Relaxed surfaces of EuSe2 (P4/nmm)

Miller indices refer to the conventional cell with roughly a = 4.1 Å, c = 8.9 Å. A slab's termination, or an adsorbate's site, needn't be the most stable one. Unless it was free, the lattice is the bulk crystal's, which may come from another functional.

A (001) slab (4 Eu and 8 Se atoms, net moment 25.7 μB), relaxed in r2SCAN with the first 4 atoms held:
12
Lattice="4.0903 0 0 0 4.0903 0 0 0 30.5645" pbc="T T F"
Se 3.068 3.068 13.325
Eu 1.023 1.023 14.019
Se 3.068 1.023 16.546
Se 1.023 3.068 16.546
Se 3.068 1.023 7.754
Se 1.023 3.068 7.754
Eu 3.068 3.068 10.235
Se 1.023 1.023 10.972
Eu 3.068 3.068 18.998
Se 1.023 1.023 19.864
Eu 1.023 1.023 22.733
Se 3.068 3.068 23.086

A (111) slab (8 Eu and 16 Se atoms, net moment 50.6 μB), relaxed in r2SCAN:
24
Lattice="5.7846 0 0 2.8923 9.2782 0 0 0 24.8771" pbc="T T F"
Se 2.894 2.501 7.799
Eu 5.786 2.012 7.907
Se 4.067 8.318 8.275
Se 7.504 8.312 8.271
Se 5.781 4.881 8.598
Eu 2.889 5.392 8.853
Eu 2.891 1.011 10.486
Se 5.783 1.661 10.742
Se 4.317 7.406 11.24
Se 7.248 7.401 11.237
Se 2.891 3.919 11.4
Eu 5.785 4.567 11.565
Eu 5.784 0.203 13.312
Se 2.894 0.851 13.477
Se 4.36 6.642 13.637
Se 7.214 6.647 13.64
Se 5.786 3.109 14.135
Eu 2.894 3.759 14.391
Eu 5.788 8.657 16.024
Se 2.896 9.167 16.279
Se 4.61 5.73 16.602
Se 6.957 5.737 16.606
Eu 5.783 2.758 16.97
Se 2.891 2.269 17.078

A (001) slab (4 Eu and 8 Se atoms, net moment 25.3 μB), relaxed in r2SCAN:
12
Lattice="4.0903 0 0 0 4.0903 0 0 0 30.7171" pbc="T T F"
Se 3.068 3.068 7.636
Eu 1.023 1.023 8.447
Se 3.068 1.023 10.941
Se 1.023 3.068 10.941
Eu 3.068 3.068 13.485
Se 1.023 1.023 14.166
Se 3.068 3.068 16.551
Eu 1.023 1.023 17.232
Se 3.068 1.023 19.776
Se 1.023 3.068 19.776
Eu 3.068 3.068 22.27
Se 1.023 1.023 23.081
